Relaxed crystal structures

Ho4PS3 (I4/mmm), relaxed in r2SCAN:
{"group": "I4/mmm", "cell": {"a": 5.51, "c": 11.038}, "sites": [["Ho", "4c", 0, 0.5, 0], ["Ho", "4e", 0, 0, 0.2442], ["P", "2a", 0, 0, 0], ["S", "2b", 0, 0, 0.5], ["S", "4d", 0, 0.5, 0.25]]}

Ho3SiS2 (Immm), relaxed in r2SCAN:
{"group": "Immm", "cell": {"a": 3.975, "b": 5.586, "c": 11.884}, "sites": [["Ho", "2a", 0, 0, 0], ["Ho", "4i", 0, 0, 0.3356], ["Si", "2d", 0.5, 0, 0.5], ["S", "4j", 0.5, 0, 0.1671]]}

Ho4SeS2 (R-3m), relaxed in r2SCAN:
{"group": "R-3m", "cell": {"a": 3.857, "c": 38.169}, "sites": [["Ho", "6c", 0, 0, 0.1292], ["Ho", "6c", 0, 0, 0.2853], ["Se", "3a", 0, 0, 0], ["S", "6c", 0, 0, 0.4206]]}

Ho3Sc2S7 (Cm), relaxed in r2SCAN:
{"group": "Cm", "cell": {"a": 12.334, "b": 3.715, "c": 11.345, "beta": 104.37}, "sites": [["Ho", "2a", 0, 0, 0], ["Ho", "2a", 0.1874, 0, 0.7601], ["Ho", "2a", 0.5865, 0, 0.3843], ["Sc", "2a", 0.7772, 0, 0.156], ["Sc", "2a", 0.8868, 0, 0.5727], ["S", "2a", 0.1529, 0, 0.2221], ["S", "2a", 0.2331, 0, 0.5247], ["S", "2a", 0.3864, 0, 0.0841], ["S", "2a", 0.5401, 0, 0.6229], ["S", "2a", 0.6351, 0, 0.9329], ["S", "2a", 0.8522, 0, 0.7843], ["S", "2a", 0.9211, 0, 0.361]]}

Ho3Sc2S7 (Cm), relaxed in PBEsol:
{"group": "Cm", "cell": {"a": 12.164, "b": 3.678, "c": 11.229, "beta": 104.5}, "sites": [["Ho", "2a", 0, 0, 0], ["Ho", "2a", 0.1865, 0, 0.7602], ["Ho", "2a", 0.585, 0, 0.3821], ["Sc", "2a", 0.7756, 0, 0.1555], ["Sc", "2a", 0.8857, 0, 0.572], ["S", "2a", 0.1529, 0, 0.2233], ["S", "2a", 0.2312, 0, 0.5241], ["S", "2a", 0.3865, 0, 0.0855], ["S", "2a", 0.5398, 0, 0.6216], ["S", "2a", 0.6351, 0, 0.9313], ["S", "2a", 0.8527, 0, 0.7839], ["S", "2a", 0.9185, 0, 0.3602]]}

Ho3As2S (Immm), relaxed in r2SCAN:
{"group": "Immm", "cell": {"a": 4.02, "b": 5.681, "c": 12.027}, "sites": [["Ho", "2a", 0, 0, 0], ["Ho", "4i", 0, 0, 0.3332], ["As", "4j", 0.5, 0, 0.1667], ["S", "2d", 0.5, 0, 0.5]]}

Ho3AsS2 (Immm), relaxed in r2SCAN:
{"group": "Immm", "cell": {"a": 3.953, "b": 5.58, "c": 11.802}, "sites": [["Ho", "2a", 0, 0, 0], ["Ho", "4i", 0, 0, 0.3321], ["As", "2d", 0.5, 0, 0.5], ["S", "4j", 0.5, 0, 0.1662]]}

Ho3PS2 (Immm), relaxed in r2SCAN:
{"group": "Immm", "cell": {"a": 3.912, "b": 5.517, "c": 11.75}, "sites": [["Ho", "2a", 0, 0, 0], ["Ho", "4i", 0, 0, 0.3388], ["P", "2d", 0.5, 0, 0.5], ["S", "4j", 0.5, 0, 0.1677]]}

Ho5PS4 (I4/m), relaxed in r2SCAN:
{"group": "I4/m", "cell": {"a": 8.71, "c": 5.499}, "sites": [["Ho", "2a", 0, 0, 0], ["Ho", "8h", 0.205, 0.4008, 0], ["P", "2b", 0, 0, 0.5], ["S", "8h", 0.0985, 0.6986, 0]]}

LaHo2S4 (Cmcm), relaxed in r2SCAN:
{"group": "Cmcm", "cell": {"a": 3.898, "b": 12.903, "c": 13.178}, "sites": [["La", "4c", 0, 0.121, 0.25], ["Ho", "8f", 0, 0.3693, 0.0661], ["S", "4a", 0, 0, 0], ["S", "4c", 0, 0.456, 0.25], ["S", "8f", 0, 0.2709, 0.618]]}

NaHo4S5 (Immm), relaxed in r2SCAN:
{"group": "Immm", "cell": {"a": 3.882, "b": 5.482, "c": 19.537}, "sites": [["Na", "2a", 0, 0, 0], ["Ho", "4i", 0, 0, 0.2038], ["Ho", "4i", 0, 0, 0.3997], ["S", "2d", 0.5, 0, 0.5], ["S", "4j", 0.5, 0, 0.104], ["S", "4j", 0.5, 0, 0.3017]]}
